Relaxed crystal structures

KCaPt6B2 (P6/mmm), relaxed in r2SCAN:
{"group": "P6/mmm", "cell": {"a": 5.631, "c": 5.65}, "sites": [["K", "1a", 0, 0, 0], ["Ca", "1b", 0, 0, 0.5], ["Pt", "6i", 0.5, 0, 0.2562], ["B", "2c", "1/3", "2/3", 0]]}

Ir3Pt2B (R3m), relaxed in r2SCAN:
{"group": "R3m", "cell": {"a": 2.778, "c": 36.122}, "sites": [["Pt", "3a", 0, 0, 0.0403], ["Pt", "3a", 0, 0, 0.9579], ["Ir", "3a", 0, 0, 0.7728], ["Ir", "3a", 0, 0, 0.499], ["Ir", "3a", 0, 0, 0.2252], ["B", "3a", 0, 0, 0.3324]]}

IrPt2B3 (P-3m1), relaxed in r2SCAN:
{"group": "P-3m1", "cell": {"a": 3.036, "c": 16.988}, "sites": [["Pt", "2d", "1/3", "2/3", 0.0982], ["Pt", "2d", "1/3", "2/3", 0.7637], ["Ir", "2d", "1/3", "2/3", 0.4331], ["B", "2d", "1/3", "2/3", 0.9719], ["B", "2d", "1/3", "2/3", 0.3087], ["B", "2d", "1/3", "2/3", 0.6378]]}

IrPt2B3 (C2/m), relaxed in r2SCAN:
{"group": "C2/m", "cell": {"a": 5.259, "b": 9.224, "c": 5.639, "beta": 90.36}, "sites": [["Ir", "4i", 0.3357, 0, 0.2943], ["Pt", "8j", 0.3347, 0.3355, 0.2934], ["B", "4i", 0.3379, 0, 0.9233], ["B", "8j", 0.3272, 0.3352, 0.9136]]}

RePtB (R-3m), relaxed in r2SCAN:
{"group": "R-3m", "cell": {"a": 2.85, "c": 30.975}, "sites": [["Re", "6c", 0, 0, 0.3923], ["Pt", "6c", 0, 0, 0.2046], ["B", "6c", 0, 0, 0.3215]]}

Re2Pt2B (P63/mmc), relaxed in r2SCAN:
{"group": "P6_3/mmc", "cell": {"a": 2.85, "c": 18.918}, "sites": [["Re", "4e", 0, 0, 0.1749], ["Pt", "4f", "1/3", "2/3", 0.0624], ["B", "2c", "1/3", "2/3", 0.25]]}

RePtB (R-3m), relaxed in r2SCAN:
{"group": "R-3m", "cell": {"a": 2.835, "c": 31.315}, "sites": [["Re", "6c", 0, 0, 0.3919], ["Pt", "6c", 0, 0, 0.1293], ["B", "6c", 0, 0, 0.3228]]}

RePtB (P-6m2), relaxed in r2SCAN:
{"group": "P-6m2", "cell": {"a": 2.85, "c": 20.667}, "sites": [["Re", "1a", 0, 0, 0], ["Re", "2h", "1/3", "2/3", 0.179], ["Re", "1d", "1/3", "2/3", 0.5], ["Pt", "2g", 0, 0, 0.2838], ["Pt", "2i", "2/3", "1/3", 0.3982], ["B", "2h", "1/3", "2/3", 0.0737], ["B", "2g", 0, 0, 0.1092]]}

TcPtB (R-3m), relaxed in r2SCAN:
{"group": "R-3m", "cell": {"a": 2.835, "c": 30.974}, "sites": [["Tc", "6c", 0, 0, 0.3917], ["Pt", "6c", 0, 0, 0.2046], ["B", "6c", 0, 0, 0.3214]]}

TcPtB (R-3m), relaxed in PBEsol:
{"group": "R-3m", "cell": {"a": 2.819, "c": 30.853}, "sites": [["Tc", "6c", 0, 0, 0.392], ["Pt", "6c", 0, 0, 0.2045], ["B", "6c", 0, 0, 0.3214]]}

TcPtB (P-3m1), relaxed in PBEsol:
{"group": "P-3m1", "cell": {"a": 2.817, "c": 10.308}, "sites": [["Tc", "2d", "1/3", "2/3", 0.1757], ["Pt", "2d", "1/3", "2/3", 0.6142], ["B", "2d", "1/3", "2/3", 0.9643]]}

Tc2Pt3B2 (P-3m1), relaxed in PBEsol:
{"group": "P-3m1", "cell": {"a": 2.811, "c": 12.536}, "sites": [["Tc", "2d", "1/3", "2/3", 0.1448], ["Pt", "2d", "1/3", "2/3", 0.6828], ["Pt", "1b", 0, 0, 0.5], ["B", "2d", "1/3", "2/3", 0.9708]]}

Tc5Pt3B (Cm), relaxed in r2SCAN:
{"group": "Cm", "cell": {"a": 9.677, "b": 5.606, "c": 4.569, "beta": 89.62}, "sites": [["Tc", "2a", 0.175, 0, 0.26], ["Tc", "4b", 0.9181, 0.2742, 0.2456], ["Pt", "2a", 0.6701, 0, 0.2108], ["Pt", "2a", 0.83, 0, 0.7055], ["Tc", "4b", 0.0852, 0.2642, 0.7039], ["Pt", "2a", 0.3285, 0, 0.7449], ["B", "2a", -0.0003, 0, -0.0205]]}

PtB (P63/mmc), relaxed in PBEsol:
{"group": "P6_3/mmc", "cell": {"a": 3.691, "c": 3.676}, "sites": [["Pt", "2c", "1/3", "2/3", 0.25], ["B", "2a", 0, 0, 0]]}

Tc3Pt4B2 (R-3m), relaxed in PBEsol:
{"group": "R-3m", "cell": {"a": 2.787, "c": 51.098}, "sites": [["Tc", "6c", 0, 0, 0.3689], ["Tc", "3b", 0, 0, 0.5], ["Pt", "6c", 0, 0, 0.2549], ["Pt", "6c", 0, 0, 0.1245], ["B", "6c", 0, 0, 0.3262]]}

Tc3Pt4B5 (P-6m2), relaxed in r2SCAN:
{"group": "P-6m2", "cell": {"a": 2.873, "c": 19.17}, "sites": [["Tc", "1a", 0, 0, 0], ["Tc", "2h", "1/3", "2/3", 0.1912], ["Pt", "2g", 0, 0, 0.3028], ["Pt", "2i", "2/3", "1/3", 0.4268], ["B", "2h", "1/3", "2/3", 0.0787], ["B", "2g", 0, 0, 0.117], ["B", "1b", 0, 0, 0.5]]}
